Ba2Sr2AgAuO4F2 (Cm)

Ba2Sr2AgAuO4F2 was derived from Ba2CuO2F (R-3m; itself a constructed crystal) by replacing Cu by Au, then replacing 50% of the Au by Ag in an ordered pattern, then making a 2 + 2 superlattice of Ba and Sr (001) planes (on the ordered crystal's own axes).

Structure relaxed by HSE06 in our DFT code. Also run on that structure: the hybrid HISS+SOC (our DFT code). Relaxed separately: r2SCAN (our DFT code).

Computing times, on virtual CPUs of a shared AMD EPYC server
Method | k-points | One run
HSE06 (our DFT code) | 6×4×6 | 2.7 min on 6 CPUs
HSE06 (VASP) | 4×3×4 | not given
r2SCAN (our DFT code) | 6×4×6 | 3.2 min on 1 CPU
mBJ (VASP) | 6×4×6 | not given
HLE17 (VASP) | 6×4×6 | not given
HISS+SOC (our DFT code) | 4×3×4 | 6.2 min on 8 CPUs
One run is the wall time to compute the 12-atom cell from scratch, at fixed geometry with those k-points, plus any analysis of its bands, orbitals and charges, which differs between methods. Semilocal runs correct the energies, forces and stresses of HSE06 (VASP) and HISS+SOC (our DFT code) for a coarse k-mesh, and a single run's time leaves them out.

HISS is a doubly range-separated hybrid on PBE, with exact exchange only at middle range.

The crystal is monoclinic (Cm). Its primitive cell in POSCAR format:
Ba2Sr2AgAuO4F2
1.0
-4.0514 0 0
0 0.9646 -6.9666
-2.0257 -8.9502 -0.037
O F Ag Au Sr Ba
4 2 1 1 2 2
Direct
0.1124 0.9457 0.7753
0.6153 0.4782 0.7693
0.8823 0.0224 0.2354
0.3899 0.5568 0.2203
0.7499 0.7452 0.5003
0.2498 0.2582 0.5005
0.9973 0.9734 0.0053
0.5027 0.5205 0.9947
0.3425 0.8869 0.3151
0.1562 0.6143 0.6876
0.8509 0.3833 0.2982
0.651 0.1151 0.698

At 0 K, PBEsol in our DFT code finds no imaginary vibration at the zone centre, though the machine-learned potential SevenNet-l3i5 finds it unstable, with imaginary vibration at the zone centre (down to 29i cm⁻¹).

Property | Method and value
Band gap (eV) | HSE06 gives 3.81, r2SCAN gives 2.76, HISS+SOC gives 4.18
Formation energy (eV/atom) | HSE06 gives −2.375, r2SCAN gives −2.513
Volume per atom (Å³) | HSE06 gives 21.06, r2SCAN gives 20.74
Harmonic-mean electron mass (m_e) | HSE06 gives 0.968, r2SCAN gives 0.950

In HSE06 the gap is indirect.